Relaxed point defects in Ag2CdSnTe3S (Cm)

Each is one defect in a periodic cell, named by the atoms that it adds and removes. Nearby atoms may have rearranged, and its site needn't be the most stable one. Unless it was free, the lattice is the bulk crystal's, which may come from another functional.

One interstitial B atom (Ag12BCd6S6Sn6Te18, charge +2, atomic moments summing to 0.6 μB), loosely relaxed in r2SCAN+rVV10:
49
Lattice="4.2886 8.9203 -6.316 4.4285 8.9203 6.3143 8.7171 -8.9203 -0.0017" pbc="T T T"
S 13.065 0.106 -4.749
S 8.559 4.427 -4.722
Cd 10.805 4.337 -3.449
Sn 11.093 -0.008 -3.285
Sn 6.604 4.538 -3.22
Cd 6.406 8.933 -3.226
Te 15.538 6.814 -1.856
Te 6.276 -2.101 -1.771
Te 11.232 6.616 -1.807
Te 10.917 11.128 -1.785
Te 2.165 2.108 -1.731
Te 6.583 2.279 -1.652
Te 10.832 -2.153 -1.564
Te 10.76 2.178 -1.627
Te 6.474 11.249 -1.577
Te 6.6 6.728 -1.496
Ag 12.91 2.923 -0.197
Ag 9.039 6.942 -0.213
Ag 8.676 -7.011 -0.124
Ag 8.449 -2.11 -0.121
Ag 4.326 2.427 -0.132
Ag 8.745 10.93 -0.133
Ag 4.332 6.398 0.021
Ag 12.92 11.416 0.054
Ag 8.635 2.081 0.179
Ag 4.498 -2.457 0.266
Ag 12.999 6.385 0.295
Ag 8.771 15.765 0.469
Te 8.838 -4.527 1.191
Te 8.873 4.563 1.237
Te 13.455 8.918 1.179
Te 4.309 0.041 1.323
S 9.223 8.954 1.252
S 8.438 -0.073 1.37
Te 8.836 13.274 1.383
S 4.318 4.352 1.474
S 13.106 4.381 1.712
Te 4.308 8.695 1.732
Sn 7.163 9.018 2.645
Cd 6.527 4.397 2.793
Cd 11.218 9.072 2.847
Sn 6.557 -0.052 2.946
Cd 10.37 0.297 2.887
Sn 2.325 4.392 2.882
Sn 11.008 4.533 3.007
Cd 6.596 13.414 3.122
B 4.434 7.416 3.486
Te 6.352 6.82 4.434
Te 10.852 2.358 4.703

One interstitial N atom (Ag12Cd6NS6Sn6Te18, charge -3), loosely relaxed in r2SCAN+rVV10:
49
Lattice="4.2886 8.9203 -6.316 4.4285 8.9203 6.3143 8.7171 -8.9203 -0.0017" pbc="T T T"
S 8.614 4.393 -4.99
S 4.398 8.935 -4.771
Cd 10.741 4.548 -3.655
Sn 11.061 0.086 -3.405
Sn 6.795 4.782 -3.211
Cd 6.327 8.694 -3.012
Te 10.782 -2.235 -1.945
Te 10.936 2.371 -1.855
Te 10.795 6.705 -1.783
Te 6.647 2.309 -1.662
Te 10.939 11.183 -1.712
Te 6.565 -2.259 -1.613
Te 2.506 2.499 -1.631
Te 15.307 6.639 -1.522
Te 6.514 11.13 -1.491
Te 6.16 6.843 -0.867
Ag 3.987 4.972 -0.801
Ag 13.231 11.345 -0.19
Ag 4.252 -2.457 -0.061
Ag 8.849 1.893 -0.06
Ag 12.94 6.582 -0.089
Ag 9.081 -6.916 -0.013
Ag 8.808 -1.99 0.009
Ag 8.808 10.835 0.041
Ag 8.92 15.81 0.022
Ag 8.742 6.778 0.054
Ag 4.589 2.354 0.232
Ag 13 2.529 0.156
Te 12.411 -0.101 0.625
N 5.592 8.008 0.784
Te 8.975 -4.429 1.345
Te 13.236 8.981 1.277
Te 9.007 13.336 1.28
Te 8.89 4.334 1.378
Te 4.297 -0.086 1.476
S 12.994 4.594 1.461
S 8.951 8.82 1.481
S 8.685 -0.024 1.574
S 4.38 4.489 1.731
Sn 6.539 9.121 2.359
Cd 6.558 13.323 2.682
Sn 6.647 0.058 2.949
Cd 10.933 -0.154 2.965
Sn 11.109 4.445 3.038
Cd 10.943 8.974 3.011
Sn 2.397 4.41 3.142
Cd 6.581 4.695 3.085
Te 6.668 7.062 4.49
Te 11.235 2.176 4.624

One interstitial N atom (Ag12Cd6NS6Sn6Te18, charge -1), loosely relaxed in r2SCAN+rVV10:
49
Lattice="4.2886 8.9203 -6.316 4.4285 8.9203 6.3143 8.7171 -8.9203 -0.0017" pbc="T T T"
S 8.696 4.433 -4.914
S 4.419 9.131 -4.595
Cd 10.879 4.44 -3.514
Sn 6.763 4.442 -3.369
Sn 11.068 0.067 -3.277
Cd 6.618 9.147 -3.232
Te 10.805 6.683 -1.77
Te 6.387 -2.368 -1.711
Te 10.869 -2.185 -1.675
Te 2.145 2.186 -1.74
Te 6.579 2.231 -1.712
Te 6.586 6.695 -1.749
Te 10.928 11.117 -1.713
Te 6.649 11.539 -1.699
Te 10.89 2.29 -1.647
Te 15.142 7.145 -1.063
Ag 8.571 -7.018 -0.159
Ag 4.135 -2.467 -0.083
Ag 8.572 -2.069 -0.109
Ag 4.338 2.363 -0.105
Ag 13.119 2.678 -0.096
Ag 4.38 6.446 -0.089
Ag 8.695 2.029 0.042
Ag 12.8 6.274 0.012
Ag 8.677 6.925 0.044
Ag 8.759 10.946 0.027
Ag 13.156 11.291 -0.044
Ag 8.75 15.996 0.333
Te 4.74 9.022 0.991
Te 8.869 -4.53 1.146
Te 4.517 -0.035 1.278
S 4.442 4.4 1.321
Te 8.871 4.465 1.331
Te 8.952 13.427 1.299
S 8.69 -0.065 1.39
Te 13.256 8.887 1.378
S 8.771 8.938 1.512
S 13.036 4.456 1.641
Cd 11.045 -0.431 2.379
Sn 2.458 4.704 2.753
Sn 6.77 -0.01 2.927
Cd 6.494 4.463 2.879
Sn 6.732 8.9 2.909
Cd 6.583 13.4 2.895
Cd 10.929 8.839 2.955
Sn 11.039 4.214 3.099
N 11.514 -2.333 3.384
Te 10.904 1.761 4.406
Te 6.366 6.729 4.594

One interstitial N atom (Ag12Cd6NS6Sn6Te18, charge +1), loosely relaxed in r2SCAN+rVV10:
49
Lattice="4.2886 8.9203 -6.316 4.4285 8.9203 6.3143 8.7171 -8.9203 -0.0017" pbc="T T T"
S 12.659 -0.344 -5.21
N 5.299 9.347 -5.07
S 8.644 4.446 -4.757
Cd 6.77 9.121 -3.39
Sn 10.86 -0.044 -3.279
Cd 10.798 4.442 -3.33
Sn 6.668 4.539 -3.301
Te 15.044 6.675 -1.765
Te 6.445 6.815 -1.752
Te 2.159 2.213 -1.713
Te 10.808 6.714 -1.658
Te 10.911 11.168 -1.701
Te 6.5 -2.222 -1.634
Te 10.776 -2.244 -1.604
Te 10.864 2.182 -1.643
Te 6.479 2.342 -1.639
Te 6.55 11.246 -1.598
Ag 8.632 15.417 -0.375
Ag 8.684 -7.058 -0.073
Ag 8.652 1.944 0.005
Ag 4.265 2.505 0.024
Ag 13.023 2.463 0.024
Ag 4.289 6.442 -0.024
Ag 8.576 6.919 -0.001
Ag 8.754 10.876 0.016
Ag 4.355 -2.48 0.111
Ag 8.618 -2.047 0.134
Ag 12.94 6.442 0.059
Ag 13.001 11.373 0.062
Te 4.704 0.028 1.233
Te 8.793 -4.582 1.286
Te 8.905 4.442 1.259
Te 4.508 8.907 1.264
Te 13.095 8.907 1.318
Te 8.859 13.326 1.348
S 13.064 4.442 1.531
S 4.332 4.488 1.528
S 8.687 8.902 1.532
S 8.789 -0.008 1.553
Cd 10.967 0.06 2.933
Sn 2.323 4.453 2.947
Cd 6.554 4.473 2.866
Cd 15.224 4.503 2.932
Sn 6.819 -0.003 3.013
Sn 11.09 4.527 2.99
Sn 6.695 8.896 2.961
Cd 10.816 8.975 2.992
Te 6.697 6.691 4.624
Te 10.937 2.302 4.697

One interstitial N atom (Ag12Cd6NS6Sn6Te18, charge -2, atomic moments summing to 0.6 μB), loosely relaxed in r2SCAN+rVV10:
49
Lattice="4.2886 8.9203 -6.316 4.4285 8.9203 6.3143 8.7171 -8.9203 -0.0017" pbc="T T T"
S 8.623 4.436 -4.887
S 4.431 8.852 -4.722
Cd 10.812 4.422 -3.638
Sn 11.124 -0.062 -3.324
Cd 6.673 0.171 -3.256
Sn 6.765 4.93 -3.194
Cd 6.469 8.879 -3.092
Te 2.14 2.092 -1.893
Te 10.72 -2.375 -1.828
Te 10.826 2.25 -1.827
Te 10.897 6.627 -1.843
Te 6.547 2.476 -1.673
Te 10.894 11.088 -1.693
Te 6.534 -2.172 -1.62
Te 15.286 6.738 -1.641
Te 6.495 11.245 -1.502
Te 6.364 7.045 -0.901
Ag 4.097 5.508 -0.474
Ag 4.234 2.466 -0.16
Ag 13.003 6.556 -0.064
Ag 13.084 11.373 -0.064
Ag 8.815 -7.072 -0.03
Ag 4.3 -2.415 0.041
Ag 8.691 1.938 -0.038
Ag 12.916 2.663 0.001
Ag 8.918 6.838 0.036
Ag 8.792 15.786 0.013
Ag 8.694 -2.068 0.105
Ag 8.743 10.87 0.06
Te 12.599 0.022 0.676
N 5.706 8.026 0.94
Te 8.999 -4.566 1.278
Te 8.95 4.383 1.318
Te 13.338 8.949 1.301
Te 8.987 13.352 1.317
Te 4.352 0.038 1.353
S 8.695 -0.018 1.527
S 13.031 4.599 1.494
S 9.093 8.867 1.506
S 4.394 4.286 1.638
Sn 6.834 8.757 2.562
Cd 6.575 13.247 2.739
Sn 6.664 -0.001 2.918
Cd 10.948 -0.01 2.888
Cd 6.624 4.468 2.958
Sn 11.125 4.526 3.04
Sn 2.411 4.468 3.079
Te 11.035 2.261 4.636
Te 6.648 6.729 4.561

One interstitial N atom (Ag12Cd6NS6Sn6Te18, atomic moments summing to 0.7 μB), loosely relaxed in r2SCAN+rVV10:
49
Lattice="4.2886 8.9203 -6.316 4.4285 8.9203 6.3143 8.7171 -8.9203 -0.0017" pbc="T T T"
S 8.694 4.448 -4.884
S 13.11 0.182 -4.669
Cd 10.882 4.436 -3.494
Sn 6.743 4.45 -3.375
Sn 11.069 0.039 -3.293
Cd 6.602 9.134 -3.291
Te 6.629 6.708 -1.765
Te 6.42 -2.36 -1.721
Te 10.888 -2.207 -1.695
Te 2.163 2.159 -1.714
Te 6.548 2.242 -1.722
Te 10.871 2.258 -1.674
Te 10.986 6.672 -1.734
Te 10.906 11.108 -1.723
Te 6.587 11.491 -1.698
Te 15.256 7.06 -0.971
Ag 8.582 -6.993 -0.167
Ag 4.2 -2.462 -0.051
Ag 8.608 -2.033 -0.127
Ag 4.344 2.415 -0.064
Ag 13.068 2.578 -0.073
Ag 4.419 6.425 -0.139
Ag 13.121 11.375 -0.085
Ag 8.674 2.028 0.015
Ag 8.776 6.923 -0.045
Ag 8.723 10.896 -0.023
Ag 12.862 6.431 0.24
Ag 9.008 15.936 0.35
Te 4.693 8.96 1.044
Te 8.841 -4.508 1.115
Te 4.538 -0.019 1.27
Te 8.856 4.472 1.276
Te 8.916 13.359 1.298
S 8.694 -0.047 1.383
S 4.393 4.45 1.37
Te 13.237 8.984 1.366
S 8.759 8.914 1.478
S 13.023 4.4 1.624
Cd 11.012 -0.315 2.485
Sn 2.367 4.644 2.76
Sn 6.782 -0.018 2.928
Cd 6.496 4.418 2.85
Cd 15.27 4.438 2.912
Cd 10.888 8.85 2.943
Sn 6.745 8.905 2.901
Sn 11.007 4.27 3.042
N 11.158 -2.339 3.425
Te 10.9 1.895 4.424
Te 6.471 6.697 4.557

One interstitial Fe atom (Ag12Cd6FeS6Sn6Te18, charge +2, atomic moments summing to 3.7 μB), loosely relaxed in r2SCAN+rVV10:
49
Lattice="4.2886 8.9203 -6.316 4.4285 8.9203 6.3143 8.7171 -8.9203 -0.0017" pbc="T T T"
S 8.592 4.497 -4.819
S 4.306 8.87 -4.827
Cd 10.768 4.424 -3.435
Cd 6.462 8.834 -3.419
Sn 11.054 -0.015 -3.344
Sn 15.109 4.256 -3.295
Sn 6.635 4.469 -3.336
Te 15.178 6.641 -1.773
Te 6.398 -2.25 -1.695
Te 10.852 2.194 -1.712
Te 6.516 2.265 -1.688
Te 10.962 6.672 -1.718
Te 10.903 11.078 -1.686
Te 10.853 -2.181 -1.642
Te 2.173 2.314 -1.603
Te 6.547 6.652 -1.638
Te 6.488 11.025 -1.592
Ag 8.582 -1.992 -0.075
Ag 8.77 6.981 -0.054
Ag 8.685 15.83 -0.071
Ag 8.655 -6.998 -0.006
Ag 8.673 1.991 -0.007
Ag 12.966 2.453 -0.012
Ag 4.376 2.653 0.016
Ag 4.318 6.415 -0.015
Ag 8.719 10.964 -0.006
Ag 13.044 11.418 0.019
Ag 4.244 -2.386 0.063
Ag 12.982 6.433 0.146
Te 8.779 -4.481 1.182
Te 4.477 0.122 1.249
Te 8.968 4.485 1.183
Te 13.301 8.931 1.253
Te 8.868 13.411 1.26
S 8.661 -0.019 1.449
Te 4.594 8.836 1.44
S 13.118 4.387 1.545
S 8.891 8.96 1.455
S 4.295 4.556 1.761
Sn 6.697 -0.038 2.94
Cd 10.754 0.115 2.876
Cd 6.784 4.314 2.904
Cd 15.304 4.523 2.933
Fe 4.352 6.583 2.939
Cd 11.028 8.927 2.921
Sn 11.106 4.466 2.969
Sn 6.982 9.133 2.97
Te 6.571 6.782 4.451
Te 10.935 2.267 4.636

One interstitial Fe atom (Ag12Cd6FeS6Sn6Te18, charge +4, atomic moments summing to 2.3 μB), loosely relaxed in r2SCAN+rVV10:
49
Lattice="4.2886 8.9203 -6.316 4.4285 8.9203 6.3143 8.7171 -8.9203 -0.0017" pbc="T T T"
S 12.982 0.057 -4.828
S 8.649 4.484 -4.845
Cd 6.444 8.887 -3.451
Sn 10.994 -0.01 -3.392
Cd 10.747 4.352 -3.417
Sn 6.663 4.47 -3.378
Te 15.247 6.625 -1.876
Te 10.873 6.765 -1.779
Te 6.505 -2.231 -1.676
Te 10.911 -2.179 -1.668
Te 6.57 2.247 -1.711
Te 10.916 2.169 -1.665
Te 2.164 2.259 -1.721
Te 6.611 6.675 -1.708
Te 6.553 11.108 -1.681
Te 10.843 11.251 -1.645
Ag 8.705 -6.928 -0.065
Ag 4.265 -2.492 -0.074
Ag 4.346 2.51 -0.105
Ag 4.398 6.453 -0.062
Ag 13.083 6.473 -0.061
Ag 8.685 -1.943 -0.049
Ag 8.722 1.867 -0.013
Ag 13.084 2.551 -0.026
Ag 8.673 10.901 0.042
Ag 13.035 11.409 -0.015
Ag 8.656 15.897 0.012
Ag 8.659 6.892 0.093
Te 4.416 0.025 1.133
Te 8.97 4.387 1.211
Te 13.237 8.933 1.202
Te 4.601 8.951 1.167
Te 8.881 13.409 1.236
Te 8.96 -4.369 1.371
S 4.554 4.457 1.413
S 13.142 4.516 1.479
S 8.769 8.917 1.529
S 8.691 -0.085 1.707
Fe 8.748 -2.103 2.896
Cd 11.146 0.181 2.907
Sn 2.622 4.306 2.903
Cd 6.697 4.533 2.866
Sn 11.151 4.521 2.928
Cd 15.311 4.526 2.89
Sn 6.756 8.943 2.942
Cd 10.962 8.913 2.895
Sn 6.486 0.188 2.95
Te 10.956 2.342 4.647
Te 6.516 6.748 4.61

One interstitial Fe atom (Ag12Cd6FeS6Sn6Te18, atomic moments summing to 2.3 μB), relaxed in r2SCAN+rVV10:
49
Lattice="4.2886 8.9203 -6.316 4.4285 8.9203 6.3143 8.7171 -8.9203 -0.0017" pbc="T T T"
S 8.649 4.486 -4.802
S 4.442 8.924 -4.764
Sn 6.637 4.473 -3.381
Cd 10.865 4.505 -3.437
Cd 6.711 8.948 -3.415
Sn 11.182 0.007 -3.329
Te 6.448 -2.312 -1.758
Te 6.439 2.253 -1.751
Te 10.909 -2.213 -1.716
Te 2.156 2.225 -1.668
Te 10.89 2.237 -1.737
Te 6.487 6.676 -1.734
Te 6.469 11.194 -1.746
Te 10.769 6.681 -1.622
Te 15.165 6.868 -1.601
Te 10.741 11.177 -1.628
Fe 13.544 8.908 -1.225
Ag 8.638 -2.048 -0.168
Ag 8.645 2.031 -0.156
Ag 8.704 -6.956 0.027
Ag 4.329 -2.405 0.041
Ag 13.029 2.497 -0.029
Ag 4.327 6.409 0.002
Ag 8.554 6.887 0.05
Ag 8.521 10.913 0.03
Ag 8.701 15.901 0.008
Ag 4.317 2.363 0.073
Ag 12.913 6.44 0.064
Ag 12.868 11.4 0.074
Te 8.838 -4.447 1.21
Te 8.827 4.413 1.249
Te 4.563 8.922 1.213
Te 8.862 13.4 1.224
S 8.797 -0.012 1.252
Te 4.795 -0.02 1.396
Te 13.207 8.921 1.427
S 4.389 4.422 1.474
S 13.123 4.452 1.494
S 8.613 8.913 1.498
Cd 10.915 0.013 2.67
Sn 11.073 4.333 2.945
Cd 6.532 4.448 2.893
Sn 2.365 4.548 2.946
Cd 10.718 8.883 2.945
Cd 6.57 13.37 2.884
Sn 6.675 8.92 3.02
Sn 7.118 0.014 3.111
Te 6.583 6.701 4.641
Te 10.854 2.072 4.76

One interstitial Fe atom (Ag12Cd6FeS6Sn6Te18, charge +1, atomic moments summing to 3 μB), loosely relaxed in r2SCAN+rVV10:
49
Lattice="4.2886 8.9203 -6.316 4.4285 8.9203 6.3143 8.7171 -8.9203 -0.0017" pbc="T T T"
S 8.548 4.482 -4.836
S 4.318 8.851 -4.845
Cd 10.712 4.461 -3.44
Cd 6.465 8.77 -3.412
Sn 11.078 0.022 -3.349
Sn 6.596 4.413 -3.348
Sn 6.332 13.013 -3.329
Te 15.203 6.498 -1.834
Te 6.391 -2.288 -1.691
Te 6.483 2.221 -1.684
Te 10.842 2.228 -1.711
Te 10.968 6.708 -1.719
Te 10.893 11.133 -1.71
Te 10.852 -2.13 -1.64
Te 6.543 6.582 -1.64
Te 2.216 2.412 -1.527
Te 6.429 10.88 -1.53
Ag 8.578 -1.991 -0.074
Ag 8.77 6.978 -0.068
Ag 8.693 15.837 -0.144
Ag 8.66 -7.007 -0.024
Ag 8.659 1.991 -0.015
Ag 12.927 2.44 0.047
Ag 4.306 6.407 0
Ag 8.706 10.974 -0.023
Ag 13.056 11.406 -0.024
Ag 4.235 -2.371 0.089
Ag 4.411 2.747 0.112
Ag 13.057 6.445 0.082
Te 8.659 -4.487 1.158
Te 8.963 4.481 1.191
Te 8.833 13.423 1.249
Te 4.481 0.149 1.258
Te 13.328 8.936 1.254
S 8.98 8.957 1.421
S 8.659 -0.015 1.451
S 13.11 4.418 1.542
Te 4.625 8.838 1.462
S 4.272 4.638 1.854
Sn 6.699 0 2.945
Cd 10.775 -0.019 2.876
Cd 6.754 4.412 2.906
Cd 11.065 8.884 2.924
Sn 7.051 9.251 2.945
Sn 11.101 4.428 2.971
Cd 15.284 4.555 2.954
Fe 4.425 6.652 2.979
Te 6.626 6.88 4.449
Te 10.938 2.192 4.59

One interstitial Fe atom (Ag12Cd6FeS6Sn6Te18, charge +3, atomic moments summing to 4.4 μB), loosely relaxed in r2SCAN+rVV10:
49
Lattice="4.2886 8.9203 -6.316 4.4285 8.9203 6.3143 8.7171 -8.9203 -0.0017" pbc="T T T"
S 8.594 4.483 -4.813
S 4.295 8.864 -4.823
Cd 10.774 4.405 -3.438
Cd 6.45 8.846 -3.421
Sn 11.044 -0.031 -3.341
Sn 15.106 4.258 -3.306
Sn 6.63 4.464 -3.337
Te 15.219 6.679 -1.801
Te 6.392 -2.242 -1.706
Te 10.858 2.175 -1.71
Te 6.495 2.275 -1.685
Te 10.975 6.657 -1.726
Te 10.904 11.053 -1.672
Te 10.856 -2.2 -1.622
Te 2.128 2.275 -1.596
Te 6.563 6.661 -1.648
Te 6.519 11.042 -1.596
Ag 8.572 -1.983 -0.087
Ag 8.781 6.978 -0.057
Ag 8.694 15.823 -0.069
Ag 8.625 -6.99 0.023
Ag 8.669 1.996 -0.031
Ag 12.987 2.494 -0.048
Ag 4.349 2.667 0.001
Ag 4.348 6.422 -0.021
Ag 8.732 10.954 0.012
Ag 13.04 11.403 0.028
Ag 4.31 -2.379 0.12
Ag 12.999 6.425 0.127
Te 8.792 -4.467 1.168
Te 8.976 4.481 1.168
Te 4.46 0.148 1.252
Te 13.291 8.916 1.257
Te 8.859 13.403 1.268
S 8.638 -0.01 1.431
Te 4.543 8.853 1.422
S 13.133 4.391 1.545
S 8.841 8.947 1.467
S 4.321 4.595 1.776
Sn 6.686 -0.039 2.937
Cd 10.696 0.171 2.873
Cd 6.814 4.254 2.889
Fe 4.406 6.616 2.94
Cd 11.011 8.94 2.92
Cd 6.592 13.427 2.949
Sn 11.109 4.468 2.954
Sn 6.949 9.108 2.98
Te 6.602 6.721 4.494
Te 10.929 2.291 4.647
